Relaxed structures: amorphous SiO2/HfO2 with an oxide layer of 50% Ac and 50% Tm

Each slab has the added oxide between SiO2 below and HfO2 above. Learned potentials melted, quenched and relaxed it. DFT then relaxed only its middle, for up to 12 steps.

A slab (Ac4Hf24O108Si24Tm4), relaxed in r2SCAN:
164
Lattice="10.5 0 0 0 10.5 0 0 0 29" pbc="T T F"
O 10.41 6.859 5.045
O 7.79 6.24 5.054
O 4.939 6.402 5.106
O 6.233 4.165 5.279
O 9.533 4.225 5.385
O 2.525 7.428 5.429
O 0.733 9.463 5.416
O 2.498 0.951 5.595
Si 6.339 5.727 5.61
Si 9.263 5.832 5.637
O 10.414 1.648 5.701
O 7.831 2.153 5.676
O 5.089 1.95 5.838
Si 0.988 7.881 5.765
Si 1.001 0.464 6.042
Si 6.422 2.822 6.147
Si 9.294 2.764 6.11
Si 3.802 6.824 6.221
Si 3.625 1.691 6.506
O 2.949 3.075 6.993
O 6.349 5.993 7.216
O 4.55 7.909 7.186
O 3.467 5.588 7.255
O 9.305 6.053 7.261
O 0.857 7.606 7.367
O 0.977 0.293 7.648
O 1.061 4.887 7.604
O 3.947 0.714 7.74
O 9.174 3.035 7.734
O 6.599 3.22 7.734
O 7.126 8.416 7.691
Si 2.572 4.368 7.867
Si 5.906 7.375 7.921
Si 0.24 6.236 7.997
O 9.079 9.995 8.38
O 6.504 0.295 8.484
Si 7.905 3.385 8.711
Si 7.565 9.588 8.71
Si 0.071 10.249 8.925
Si 4.98 0.697 9.024
O 7.727 4.905 9.332
O 5.021 2.28 9.443
O 3.002 4.065 9.4
O 0.013 6.399 9.543
O 5.949 7.006 9.51
O 0.632 8.964 9.738
O 7.893 2.521 10.047
O 10.132 0.723 10.208
Si 4.303 3.483 10.196
Si 6.615 5.674 10.235
O 4.648 10.328 10.313
Si 0.805 7.49 10.44
O 7.843 9.488 10.411
O 5.316 4.71 10.528
O 2.34 7.159 10.578
Si 8.942 0.075 11.169
O 3.873 2.785 11.598
O 7.261 6.133 11.648
Si 8.115 2.775 11.653
O 9.628 3.364 11.831
O 10.436 7.236 11.812
O 8.098 1.176 12.021
Tm 3.382 7.572 12.315
O 9.617 9.67 12.284
O 6.98 3.5 12.501
Tm 8.086 8.042 12.466
O 1.718 3.696 12.596
Ac 5.021 0.401 12.678
Si 3.223 3.238 13.048
Si 0.151 3.715 13.042
O 3.07 9.531 12.97
O 5.22 6.953 13.058
Hf 6.034 5.199 13.398
Si 0.21 6.746 13.387
Ac 1.029 0.33 13.51
O 6.934 9.443 13.519
O 4.185 4.373 13.648
O 10.342 5.183 13.608
O 1.772 7.051 13.637
O 3.213 1.857 13.885
O 9.432 7.522 14.017
O 10.487 2.598 14.191
O 6.848 5.446 15.116
O 5.059 9.982 15.141
Si 6.647 9.56 15.166
O 0.654 9.677 15.4
O 7.634 0.157 15.835
Ac 2.682 8.146 15.805
O 7.195 8.147 15.802
Tm 9.499 8.379 16.029
O 0.591 6.89 16.137
Tm 0.091 3.037 16.309
O 4.829 7.023 16.785
O 1.632 1.784 16.869
Hf 6.767 6.446 16.938
Ac 4.091 1.113 16.976
O 9.41 1.709 17.416
O 6.203 2.208 17.512
O 9.742 4.399 17.644
O 8.967 6.95 17.625
O 2.253 9.795 17.709
O 2.24 4.622 17.786
O 5.828 10.061 17.823
Hf 7.546 0.715 17.894
O 5.745 4.906 17.902
O 9.355 9.649 17.897
Hf 0.434 6.079 18.009
O 2.295 7.139 17.986
Hf 0.539 0.493 18.095
Hf 3.925 5.914 18.29
O 6.954 7.472 18.854
O 3.973 2.377 19.017
Hf 5.97 3.368 19.235
O 0.615 2.177 19.33
Hf 8.877 8.273 19.314
Hf 2.276 3.372 19.415
Hf 9.284 3.392 19.389
O 0.285 7.534 19.416
Hf 2.296 8.649 19.43
Hf 5.629 8.894 19.428
O 7.698 2.091 19.467
O 4.148 7.465 19.538
O 7.635 4.595 19.823
O 7.539 9.876 19.8
O 0.526 4.75 19.858
O 3.993 4.707 19.898
O 3.912 9.966 19.88
O 0.742 10.052 19.854
O 2.288 3.527 21.494
O 5.786 3.526 21.494
O 9.287 3.527 21.495
O 2.285 8.777 21.495
O 5.788 8.777 21.497
O 9.287 8.777 21.497
O 2.288 0.802 21.69
O 5.79 0.801 21.69
O 9.287 0.801 21.695
O 9.288 6.05 21.694
O 2.291 6.052 21.687
O 5.787 6.051 21.691
Hf 0.539 4.938 21.978
Hf 4.038 4.938 21.979
Hf 7.537 4.938 21.979
Hf 0.538 10.187 21.982
Hf 4.038 10.189 21.979
Hf 7.538 10.188 21.984
Hf 2.289 2.274 23.077
Hf 5.789 2.272 23.078
Hf 9.288 2.273 23.079
Hf 2.29 7.522 23.078
Hf 5.787 7.522 23.08
Hf 9.289 7.522 23.08
O 0.539 3.564 23.448
O 7.534 3.565 23.45
O 4.034 8.816 23.449
O 0.539 1.125 23.505
O 4.039 1.126 23.504
O 7.537 1.125 23.509
O 4.038 3.566 23.451
O 0.541 6.373 23.503
O 4.039 6.375 23.506
O 7.536 6.376 23.504
O 0.538 8.812 23.452
O 7.537 8.815 23.455

A slab (Ac4Hf24O108Si24Tm4), relaxed in r2SCAN:
164
Lattice="10.5 0 0 0 10.5 0 0 0 29" pbc="T T F"
O 7.074 5.351 5.014
O 8.519 3.264 5.085
O 4.987 6.878 5.174
O 9.658 9.838 5.205
O 0.181 1.954 5.353
O 0.359 4.674 5.365
O 2.232 6.563 5.444
O 10.15 7.222 5.376
O 5.812 2.971 5.452
O 3.707 4.437 5.488
O 7.643 7.976 5.454
Si 7.146 3.866 5.682
Si 6.57 6.749 5.664
Si 9.993 3.36 5.776
Si 3.713 6.039 5.836
Si 0.732 6.16 5.945
Si 9.18 8.419 5.881
Si 0.029 0.477 6.005
O 3.584 1.677 6.097
Si 4.358 3.107 6.186
O 1.559 10.446 6.213
Si 2.772 0.63 7.055
O 7.267 3.893 7.307
O 6.54 6.491 7.252
O 9.779 0.637 7.449
O 9.819 3.483 7.388
O 3.912 6.239 7.44
O 9.44 8.628 7.5
O 0.684 6.24 7.575
O 3.672 9.899 7.657
O 4.418 3.445 7.756
O 2.139 1.494 8.283
Si 8.556 4.02 8.262
Si 5.299 6.483 8.264
Si 9.726 9.904 8.525
O 8.817 5.601 8.585
Si 10.187 6.394 8.878
O 5.108 7.912 8.931
Si 4.468 9.39 9.018
Si 4.79 3.784 9.269
O 5.376 5.29 9.34
O 5.852 10.208 9.318
O 8.42 10.389 9.296
O 0.578 10.132 9.422
Si 1.292 1.12 9.628
O 9.424 7.688 9.669
O 5.906 2.758 9.827
O 8.497 3.352 9.762
O 0.187 2.246 9.934
O 0.544 5.789 10.098
O 3.507 3.601 10.238
Si 7.172 10.169 10.234
O 3.532 9.443 10.315
O 2.298 1.278 10.868
Si 9.574 2.868 10.915
Si 8.38 7.425 10.924
O 7.005 6.582 11.015
O 7.795 8.96 11.22
O 6.999 0.862 11.309
Si 6.099 2.24 11.35
Si 3.217 2.495 11.404
Si 0.139 5.737 11.677
O 4.627 1.757 11.85
O 10.08 4.176 11.839
Si 3.723 8.985 11.904
O 9.353 6.716 12.011
O 3.734 7.341 11.951
O 9.277 1.942 12.201
O 6.789 3.25 12.349
O 5.361 9.177 12.348
Hf 5.686 7.156 12.473
O 2.692 3.175 12.733
O 1.261 6.076 12.676
O 2.803 9.781 12.884
O 5.099 5.574 13.615
Ac 7.61 10.157 13.571
Tm 7.186 4.802 13.671
Tm 2.844 5.228 13.654
Hf 10.192 2.89 13.929
O 7.167 7.327 13.87
O 0.7 1.187 14.094
Ac 3.13 1.015 14.41
O 1.185 4.014 14.675
O 8.976 4.456 14.702
O 5.768 0.377 14.854
O 3.141 6.835 15.088
O 9.231 9.605 15.246
O 9.277 2.068 15.572
O 6.559 4.179 15.575
O 3.462 4 15.714
O 1.884 9.694 15.797
Hf 0.17 0.376 15.926
Tm 4.921 5.629 16.022
Ac 8.747 7.235 15.99
Si 1.907 3.655 16.132
O 1.655 2.082 16.419
Hf 8.18 3.597 16.618
Hf 2.306 7.874 16.551
Hf 5.892 0.541 16.781
O 6.642 6.588 17.117
O 0.478 7.502 17.119
O 1.268 4.684 17.186
O 7.149 1.879 17.304
O 9.029 5.276 17.445
O 4.044 0.467 17.465
O 3.717 6.546 17.526
O 6.829 9.566 17.551
O 0.05 0.167 17.918
O 6.896 4.071 18.435
O 9.335 2.928 18.64
O 2.653 8.632 18.607
Hf 0.252 4.734 18.881
Hf 7.314 5.925 18.891
O 8.279 7.951 19.024
Hf 3.71 10.282 19.256
Hf 0.184 1.591 19.354
Tm 7.33 2.284 19.419
O 1.283 3.182 19.439
Hf 3.736 6.929 19.42
Ac 0.182 8.484 19.374
Hf 6.969 9.331 19.501
O 5.037 8.648 19.587
O 5.64 0.622 19.809
O 1.803 6.076 19.814
O 8.709 0.414 19.934
O 5.434 5.933 19.891
O 1.873 0.359 19.955
O 9.089 5.59 19.962
O 0.141 1.916 21.574
O 3.639 1.916 21.571
O 7.144 1.913 21.57
O 0.144 7.164 21.568
O 3.638 7.167 21.572
O 7.143 7.163 21.568
O 0.143 4.636 21.769
O 3.642 4.637 21.767
O 7.142 4.636 21.761
O 0.141 9.887 21.764
O 3.641 9.889 21.769
O 7.143 9.885 21.764
Hf 1.89 0.503 22.056
Hf 5.393 0.5 22.053
Hf 8.892 0.502 22.055
Hf 1.892 5.752 22.056
Hf 5.392 5.751 22.052
Hf 8.893 5.75 22.05
Hf 0.141 3.165 23.16
Hf 3.642 3.164 23.156
Hf 7.142 3.165 23.153
Hf 0.141 8.414 23.154
Hf 3.641 8.415 23.157
Hf 7.142 8.413 23.153
O 1.891 1.87 23.531
O 5.391 1.868 23.525
O 8.892 1.87 23.53
O 1.889 7.12 23.53
O 5.394 7.117 23.526
O 8.893 7.119 23.523
O 1.892 4.313 23.583
O 5.393 4.31 23.579
O 8.888 4.313 23.581
O 1.889 9.562 23.581
O 5.393 9.559 23.58
O 8.89 9.561 23.581

A slab (Ac4Hf24O108Si24Tm4), relaxed in r2SCAN:
164
Lattice="10.5 0 0 0 10.5 0 0 0 29" pbc="T T F"
O 1.726 0.815 5.08
O 8.563 4.352 5.133
O 8.873 7.211 5.213
O 9.904 9.843 5.201
O 4.494 1.259 5.278
O 7.326 1.817 5.403
O 9.898 2.016 5.438
O 2.766 3.223 5.461
Si 0.227 0.651 5.742
O 5.592 3.574 5.685
O 6.58 5.995 5.742
Si 2.967 1.622 5.772
Si 8.563 2.838 5.819
Si 8.208 5.837 5.789
Si 5.797 2.002 5.946
O 1.761 5.754 5.965
Si 9.53 8.482 6.028
Si 2.728 4.519 6.414
Si 5.654 4.928 6.55
O 0.451 7.987 6.582
O 4.114 5.325 6.676
Si 1.43 6.865 7.116
O 8.553 8.902 7.242
O 0.432 0.506 7.357
O 2.876 1.287 7.366
O 8.455 3.114 7.433
O 8.64 5.703 7.36
O 5.712 1.647 7.517
O 2.737 7.598 7.747
O 4.449 9.594 7.683
O 2.188 3.916 7.83
O 6.353 4.644 7.996
Si 7.969 4.474 8.207
Si 1.719 0.686 8.341
Si 5.334 0.322 8.39
O 0.811 6.047 8.368
Si 3.371 8.787 8.553
Si 8.082 9.222 8.739
O 6.681 10.021 8.659
O 2.171 9.771 9.023
Si 1.698 4.862 9.053
O 7.75 7.748 9.478
O 1.588 1.645 9.6
O 3.115 5.496 9.614
O 4.575 0.722 9.714
O 8.076 4.999 9.744
O 9.084 10.12 9.658
O 0.713 4.044 10.024
O 3.96 8.093 9.961
Si 7.404 6.412 10.342
Si 4.093 6.485 10.427
O 5.702 6.147 10.478
Si 0.925 2.572 10.759
Si 9.121 0.401 11.136
O 10.059 1.757 11.1
O 7.635 1.022 11.443
Tm 4.08 10.279 11.448
O 3.48 6.279 11.921
O 7.844 6.455 11.886
O 1.904 2.925 11.962
O 9.585 9.819 12.231
O 5.177 1.771 12.402
O 5.852 9.809 12.45
Si 6.506 0.817 12.598
O 3.117 8.661 12.839
O 2.73 0.577 12.953
Tm 6.367 5.495 13.163
Tm 3.453 2.728 13.307
Si 3.61 7.138 13.291
O 5.184 7.189 13.594
Ac 9.873 8.064 13.723
Si 2.649 9.849 13.962
O 7.124 0.864 14.075
O 4.431 4.578 14.241
O 2.683 6.761 14.549
O 7.122 4.117 14.663
O 7.642 6.62 14.677
O 1.387 9.218 14.734
Ac 6.255 8.979 14.989
O 2.732 2.022 15.205
O 3.76 9.837 15.164
O 8.807 9.124 15.463
O 0.081 1.853 15.653
Si 7.582 5.318 15.676
Ac 8.256 2.039 15.838
O 1.451 4.165 15.999
Si 1.437 2.534 16.086
O 9.043 4.814 16.133
Hf 4.269 5.257 16.121
Hf 2.588 8.056 16.256
O 0.267 7.332 16.391
O 4.491 7.443 16.378
O 6.007 0.42 16.632
Tm 3.903 1.046 16.753
O 6.372 5.579 16.783
O 4.357 3.518 17.038
Hf 0.249 5.341 17.064
O 2.537 6.165 17.264
Hf 9.154 8.386 17.3
O 7.061 8.475 17.387
O 1.987 2.068 17.615
O 2.818 9.594 17.676
O 7.299 2.468 18.116
O 8.619 6.494 18.124
O 8.701 10.255 18.102
O 10.225 3.444 18.168
Hf 6.549 10.387 18.444
Hf 6.366 7.052 18.626
O 4.733 0.863 18.891
O 0.685 6.039 18.912
O 4.682 5.913 18.968
O 5.282 8.827 19.115
Ac 5.147 3.38 19.327
Hf 2.696 6.179 19.298
O 10.118 8.432 19.277
Hf 1.2 2.631 19.404
Hf 8.629 2.985 19.523
Hf 3.477 9.799 19.534
O 10.109 1.445 19.827
O 2.419 4.261 19.997
Hf 9.475 6.388 19.969
Hf 9.413 10.126 20.005
O 7.584 0.797 20.137
O 2.273 0.945 20.096
O 7.201 4.418 20.08
O 7.623 7.762 20.126
O 2.551 8.015 20.089
O 9.702 4.481 20.371
O 0.697 2.735 21.734
O 5.947 2.736 21.741
O 0.695 6.237 21.736
O 5.944 6.238 21.741
O 0.694 9.735 21.735
O 5.943 9.736 21.741
O 3.225 2.736 21.934
O 8.474 2.737 21.938
O 3.223 6.236 21.935
O 8.472 6.239 21.939
O 3.222 9.737 21.935
O 8.471 9.737 21.938
Hf 2.111 0.987 22.218
Hf 7.361 0.988 22.226
Hf 2.112 4.485 22.219
Hf 7.362 4.487 22.225
Hf 2.11 7.986 22.219
Hf 7.359 7.988 22.228
Hf 4.697 2.735 23.325
Hf 9.949 2.736 23.322
Hf 4.695 6.235 23.325
Hf 9.948 6.237 23.322
Hf 4.694 9.736 23.326
Hf 9.948 9.736 23.322
O 0.743 0.987 23.69
O 3.55 0.987 23.748
O 5.991 0.986 23.698
O 0.743 4.484 23.69
O 3.551 4.486 23.749
O 5.992 4.486 23.695
O 0.743 7.987 23.693
O 3.55 7.986 23.747
O 5.991 7.986 23.7
O 8.802 0.988 23.751
O 8.804 4.489 23.75
O 8.803 7.989 23.751

A slab (Ac4Hf24O108Si24Tm4), relaxed in r2SCAN:
164
Lattice="10.5 0 0 0 10.5 0 0 0 29" pbc="T T F"
O 9.453 1.031 5.211
O 2.692 1.472 5.223
O 0.976 9.902 5.203
O 3.265 4.152 5.446
O 9.105 8.671 5.409
O 3.424 9.337 5.396
O 4.354 6.725 5.469
O 8.498 3.562 5.592
Si 9.963 10.041 5.722
O 0.69 3.065 5.841
Si 2.359 10.477 5.818
O 5.934 4.643 5.881
O 8.193 6.123 5.936
Si 9.647 2.476 6.006
Si 2.338 2.895 5.973
Si 4.397 5.188 6.084
Si 4.208 8.184 6.216
Si 7.524 4.675 6.321
Si 8.807 7.499 6.542
O 5.645 8.907 6.494
O 9.979 10.101 7.344
O 2.252 0.192 7.45
O 10.143 7.243 7.406
O 2.799 2.696 7.53
O 9.347 2.107 7.569
O 3.351 7.867 7.569
O 7.769 8.031 7.649
O 7.481 0.161 7.696
O 3.961 5.355 7.652
Si 6.704 9.219 7.679
O 7.533 4.379 7.907
Si 9.003 0.622 8.126
Si 2.952 1.328 8.394
Si 3.072 6.487 8.404
O 1.5 6.109 8.538
O 4.458 0.77 8.658
Si 0.059 6.729 8.853
O 9.618 5.444 9.152
O 6.01 9.213 9.178
Si 8.227 4.714 9.302
O 9.101 0.529 9.711
O 2.016 1.536 9.663
Si 4.962 10.296 9.907
O 3.522 6.233 9.993
O 10.438 7.838 9.976
O 8.357 3.447 10.31
O 7.286 5.554 10.436
O 3.757 9.558 10.601
O 2.042 4.022 10.721
O 5.878 0.718 10.947
Si 1.664 2.464 10.937
Si 9.557 0.917 11.233
O 0.088 2.17 11.215
Si 2.953 5.303 11.28
Si 7.594 4.294 11.519
Ac 8.271 8.167 11.485
Ac 1.721 8.711 11.595
O 6.41 3.266 11.943
O 10.077 10.036 11.857
O 8.196 1.273 12.068
Si 6.602 1.595 12.102
O 2.534 1.729 12.083
O 2.11 6.394 12.139
O 3.915 4.702 12.432
O 9.99 7.068 12.62
O 8.514 4.891 12.664
O 6.886 7.813 13.341
Si 9.683 5.76 13.47
Si 2.205 1.192 13.582
O 6.081 1.46 13.606
O 0.387 4.614 13.679
O 2.26 10.073 13.651
O 0.769 1.96 13.922
Tm 4.961 3.498 14.002
O 6.158 5.332 14.086
Tm 2.784 5.989 14.206
Si 5.943 6.955 14.347
O 4.375 7.375 14.306
O 3.422 1.798 14.461
Si 10.492 3.253 14.568
O 8.901 3.1 14.783
O 9.226 6.115 14.965
O 1.809 7.597 15.23
O 3.336 4.209 15.297
Ac 7.515 1.294 15.672
Hf 2.735 9.378 15.672
Tm 7.611 4.95 15.809
O 1.695 0.536 16.015
O 6.184 3.273 15.958
O 0.679 3.423 16.019
O 6.417 6.939 15.954
Hf 2.551 2.493 16.182
O 4.514 9.947 16.393
Ac 0.121 7.016 17.027
O 9.235 4.947 17.519
O 9.264 1.852 17.61
O 3.971 2.209 17.552
O 1.84 8.976 17.578
O 9.44 9.044 17.558
O 6.805 5.158 17.839
Tm 0.278 0.147 17.941
O 6.538 1.523 17.916
O 1.478 5.058 17.875
Hf 5.774 7.001 17.935
O 6.831 8.841 17.857
O 1.482 2.029 17.991
O 4.337 5.497 18.143
Hf 0.07 3.543 18.161
Hf 5.438 3.578 18.155
Hf 5.404 10.248 18.193
O 4.406 8.29 18.627
O 9.249 6.997 19.321
Hf 8.292 8.836 19.3
Hf 8.069 1.7 19.394
Hf 2.731 5.196 19.383
Hf 8.186 5.285 19.389
Hf 2.689 8.892 19.419
O 3.949 0.162 19.472
Hf 2.854 1.875 19.456
O 9.283 0.098 19.61
O 4.025 3.513 19.677
O 9.24 3.494 19.688
O 1.476 0.046 19.83
O 6.696 3.46 19.775
O 6.708 6.92 19.768
O 1.876 7.046 19.8
O 1.451 3.561 19.913
O 6.75 10.462 19.889
O 2.666 1.774 21.518
O 7.917 1.774 21.52
O 2.666 5.268 21.516
O 7.916 5.27 21.521
O 2.665 8.773 21.514
O 7.914 8.772 21.519
O 0.139 1.777 21.715
O 5.388 1.769 21.708
O 0.137 5.272 21.712
O 5.388 5.266 21.713
O 0.137 8.773 21.714
O 5.387 8.768 21.71
Hf 1.253 0.024 22
Hf 6.504 0.019 22.001
Hf 1.256 3.525 22.003
Hf 6.506 3.518 22.001
Hf 1.251 7.022 21.998
Hf 6.502 7.018 22.002
Hf 3.92 1.768 23.102
Hf 9.169 1.773 23.105
Hf 3.917 5.266 23.102
Hf 9.168 5.271 23.105
Hf 3.915 8.767 23.099
Hf 9.165 8.771 23.104
O 2.622 0.019 23.473
O 5.064 0.018 23.523
O 7.872 0.022 23.476
O 10.314 0.023 23.526
O 2.625 3.522 23.478
O 5.067 3.515 23.527
O 7.874 3.522 23.478
O 10.317 3.525 23.531
O 2.621 7.023 23.469
O 5.062 7.016 23.526
O 7.871 7.025 23.477
O 10.313 7.021 23.527

A slab (Ac4Hf24O108Si24Tm4), relaxed in r2SCAN:
164
Lattice="10.5 0 0 0 10.5 0 0 0 30" pbc="T T F"
O 9.097 1.572 5.423
O 8.231 4.339 5.512
O 7.171 6.848 5.513
O 8.261 9.441 5.569
O 0.413 10.182 5.812
Si 9.341 0.075 6.074
Si 8.939 3.014 6.215
O 5.529 4.785 6.184
Si 7.1 5.345 6.193
Si 7.196 8.347 6.201
O 5.653 8.899 6.219
O 3.192 10.084 6.164
O 5.599 0.946 6.397
O 2.897 3.779 6.636
O 10.487 3.394 6.726
Si 4.717 10.113 6.784
Si 1.708 10.411 6.796
O 1.726 1.472 7.235
O 7.702 2.66 7.239
Si 4.393 4.19 7.242
Si 1.526 3.075 7.3
Si 6.295 1.896 7.536
O 9.164 0.213 7.692
O 7.702 8.119 7.73
O 7.541 5.536 7.753
O 5.116 2.912 7.938
O 1.435 9.415 8.052
O 4.487 10.1 8.393
O 4.138 5.215 8.475
O 6.744 0.899 8.727
Si 7.386 6.855 8.697
O 3.33 7.636 8.746
O 1.603 3.578 8.833
Si 8.28 0.438 9.012
O 5.848 6.997 9.196
Si 4.337 6.536 9.347
Si 2.088 8.562 9.283
O 9.013 1.637 9.868
O 8.39 6.747 9.943
O 8.266 9.682 10.04
Si 4.247 10.323 9.977
O 1.194 7.6 10.2
O 2.74 9.686 10.303
O 4.136 1.401 10.382
O 9.352 4.277 10.403
Ac 1.599 4.591 10.827
O 5.355 9.601 10.845
O 4.005 6.09 10.891
Si 9.29 2.716 11.023
Si 8.646 5.605 11.037
Si 8.643 9.591 11.592
O 0.203 2.575 11.743
O 7.273 5.121 11.723
Si 4.283 2.11 11.841
O 5.545 3.128 11.762
O 10.149 9.533 11.936
O 8.088 2.685 12.121
O 9.736 6.285 12.067
O 2.951 2.973 12.153
Tm 1.347 8.152 12.318
Si 6.859 3.706 12.454
Si 3.802 6.525 12.5
O 3.75 8.128 12.621
O 7.524 9.591 12.664
O 2.26 6.088 12.783
Tm 5.369 9.546 12.886
O 4.429 0.985 13.024
Ac 1.501 1.46 13.512
O 4.912 5.867 13.47
Si 9.455 6.485 13.705
O 1.707 9.663 13.733
O 7.895 6.814 13.871
O 6.722 3.954 14.052
O 0.023 7.565 14.224
O 9.733 5.01 14.312
O 9.525 1.609 14.704
Hf 6.414 5.931 14.816
O 5.686 8.217 14.891
Hf 9.623 3.578 15.607
Tm 1.079 8.981 15.557
O 7.298 0.346 15.723
O 1.011 3.279 15.714
O 2.791 7.651 15.661
O 1.669 0.522 15.93
Si 8.839 0.784 15.919
Si 4.383 7.898 15.857
O 3.568 3.034 16.312
O 4.866 6.363 16.291
O 7.229 4.599 16.373
Ac 5.873 2.488 16.583
O 7.867 7.001 16.553
O 9.559 9.953 16.6
Ac 2.629 5.275 16.679
Tm 7.013 8.938 16.814
O 4.513 9.243 16.798
O 8.888 2.057 17.021
Hf 2.118 1.926 17.118
O 9.531 4.768 17.355
Si 8.09 5.606 17.375
O 0.887 8.203 18.197
O 6.197 0.518 18.323
O 1.213 3.533 18.316
O 5.31 3.969 18.34
O 3.378 0.891 18.407
O 5.747 8.058 18.489
O 0.745 0.938 18.566
Hf 10.001 9.619 18.724
Hf 4.612 9.763 18.768
Hf 9.764 2.534 18.921
O 7.604 5.816 18.937
O 8.313 8.618 18.919
O 2.683 5.947 19.172
O 8.932 0.735 19.525
O 7.943 3.032 19.522
Hf 6.339 4.279 19.882
Hf 1.706 7.618 19.962
Hf 6.878 7.629 19.988
O 3.052 9.348 20.012
Hf 2.098 0.826 20.135
Hf 7.027 1.02 20.106
Hf 1.84 4.27 20.114
O 2.901 2.607 20.367
O 0.463 9.448 20.511
O 5.942 9.63 20.517
O 5.721 2.44 20.627
O 0.317 2.676 20.6
O 0.579 6.029 20.595
O 5.688 6.085 20.619
O 1.671 0.788 22.209
O 6.923 0.796 22.215
O 1.673 4.292 22.21
O 6.924 4.286 22.215
O 1.673 7.79 22.214
O 6.922 7.79 22.214
O 4.395 0.792 22.404
O 9.644 0.79 22.404
O 4.396 4.29 22.408
O 9.646 4.292 22.406
O 4.396 7.79 22.409
O 9.644 7.791 22.408
Hf 0.26 2.541 22.69
Hf 5.513 2.541 22.701
Hf 0.261 6.042 22.696
Hf 5.51 6.039 22.698
Hf 0.261 9.541 22.694
Hf 5.51 9.542 22.696
Hf 2.924 0.789 23.794
Hf 8.176 0.79 23.799
Hf 2.923 4.288 23.796
Hf 8.176 4.289 23.799
Hf 2.925 7.789 23.797
Hf 8.175 7.79 23.798
O 1.63 2.541 24.164
O 4.071 2.538 24.223
O 6.881 2.543 24.178
O 9.324 2.539 24.219
O 1.63 6.041 24.171
O 4.071 6.039 24.222
O 6.881 6.042 24.171
O 9.322 6.04 24.222
O 1.63 9.544 24.169
O 4.071 9.54 24.22
O 6.88 9.544 24.169
O 9.322 9.541 24.222

A slab (Ac4Hf24O108Si24Tm4), relaxed in r2SCAN:
164
Lattice="10.5 0 0 0 10.5 0 0 0 30" pbc="T T F"
O 8.393 4.509 5.317
O 8.244 7.063 5.307
O 7.973 9.884 5.391
O 0.347 5.81 5.528
O 7.394 2.097 5.659
O 5.726 4.216 5.792
O 3.001 4.612 5.821
Si 9.213 5.822 5.843
O 9.852 1.128 5.995
Si 7.237 3.66 6.096
Si 8.273 8.459 6.148
Si 8.248 0.815 6.168
O 0.649 3.451 6.239
Si 1.443 4.853 6.331
O 4.195 2.248 6.428
Si 4.308 3.884 6.515
O 9.821 8.393 6.585
Si 0.405 1.994 6.875
O 1.873 1.411 7.126
O 1.326 9.439 7.395
Si 3.43 1.327 7.516
O 9.158 5.789 7.47
O 7.431 8.527 7.564
O 3.8 10.243 7.62
O 7.784 0.582 7.721
O 7.485 3.846 7.708
O 1.698 5.361 7.862
Si 0.031 8.687 7.988
O 4.382 4.26 8.119
O 3.086 7.684 8.182
Si 2.68 9.255 8.243
O 10.147 2.132 8.271
Si 8.338 4.94 8.566
Si 7.905 9.722 8.602
Si 1.965 6.646 8.801
O 0.535 7.417 8.858
O 9.495 9.501 8.932
O 3.798 1.893 8.988
Si 3.457 3.449 9.325
O 7.441 5.927 9.422
Si 0.116 3.087 9.474
O 1.748 3.388 9.462
O 9.553 4.306 9.491
O 2.313 9.716 9.753
O 7.167 9.867 10.013
O 2.47 6.201 10.277
O 4.7 9.825 10.714
O 10.395 2.186 10.809
Si 6.668 6.165 10.816
O 3.717 3.581 10.928
O 5.474 5.108 10.9
O 6.109 7.658 10.86
Si 6.146 9.243 11.103
Si 3.157 9.704 11.137
Si 2.529 6.714 11.854
O 2.837 8.309 11.904
O 8.139 3.352 11.961
O 2.724 0.375 12.128
O 7.682 5.906 12.057
Tm 2.073 2.428 12.201
Si 9.567 2.65 12.168
Si 4.556 4.467 12.174
O 3.851 5.986 12.61
O 1.214 6.39 12.646
O 6.464 9.599 12.65
O 0.243 3.563 12.797
Si 7.517 4.542 12.92
O 9.345 1.261 12.976
O 5.915 4.204 13.157
O 3.541 3.574 13.286
O 1.315 1.435 13.963
Si 5.987 9.001 14.113
O 6.374 7.425 14.237
Si 10.275 1.056 14.295
O 8.316 4.583 14.306
O 4.342 8.87 14.261
Tm 2.413 10.043 14.402
Ac 0.443 5.324 14.572
Hf 4.614 6.608 14.822
O 10.372 10.048 14.84
O 3.611 0.997 15.312
O 9.682 2.09 15.418
Tm 3.744 3.086 15.424
O 2.668 6.269 15.374
O 6.596 9.848 15.361
O 5.376 5.06 15.848
O 1.774 3.469 16.024
Ac 7.47 3.629 16.389
O 0.243 6.978 16.445
O 2.295 9.116 16.356
Ac 8.75 9.517 16.627
O 4.62 7.465 16.668
Hf 0.367 2.544 17.032
O 5.069 2.562 17.088
O 7.753 6.041 17.145
Hf 2.284 7.305 17.092
Ac 4.584 10.236 17.113
O 9.771 4.122 17.391
O 9.489 1.041 17.787
Hf 5.813 6.195 17.77
Hf 9.786 6.16 18.075
O 6.654 0.259 18.372
O 4.018 5.156 18.39
O 9.306 8.08 18.466
O 1.261 1.695 18.633
O 1.34 6.008 18.602
O 6.444 4.382 18.738
Hf 4.66 3.231 18.912
O 3.251 8.188 18.868
O 6.135 7.753 19.063
O 3.981 1.179 19.335
Hf 9.819 1.224 19.755
O 8.688 5.766 19.848
O 8.181 2.445 19.934
O 2.891 3.453 20.045
Hf 2.738 5.477 20.116
Hf 6.661 0.835 20.2
Tm 8.086 8.05 20.172
Hf 2.251 1.544 20.343
Hf 4.529 8.174 20.299
Hf 7.561 4.249 20.538
O 8.453 10.279 20.455
O 5.755 2.799 20.636
O 0.723 10.472 20.639
O 4.591 6.274 20.72
O 0.448 2.555 20.904
O 5.619 9.749 21.051
O 1.665 6.711 21.17
O 7.066 7.141 21.823
O 9.447 8.139 21.957
O 8.838 4.08 22.148
O 3.797 4.56 22.333
O 6.428 1.179 22.442
Hf 10.222 10.09 22.407
O 3.814 1.181 22.493
O 9.135 1.283 22.471
O 6.325 4.625 22.452
O 3.864 8.03 22.457
O 1.043 4.653 22.676
Hf 0.373 6.649 22.659
Hf 5.305 2.907 22.829
Hf 10.473 2.851 22.936
Hf 5.411 6.44 22.859
O 1.115 0.994 23
O 1.137 8.598 23.206
Hf 5.211 10.119 23.172
Hf 7.986 7.862 23.53
O 6.01 8.388 23.661
Hf 7.897 4.553 23.854
O 9.29 6.286 23.866
Hf 7.765 1.24 24.007
Hf 2.591 4.656 23.978
O 8.725 9.761 23.969
Hf 2.69 1.376 24.14
Hf 2.831 8.002 24.116
O 6.659 2.992 24.337
O 3.938 2.977 24.369
O 6.859 6.228 24.356
O 4.016 6.268 24.378
O 1.561 6.411 24.42
O 9.134 2.91 24.488
O 1.46 2.986 24.541
O 3.392 9.957 24.564
O 6.148 0.297 24.747
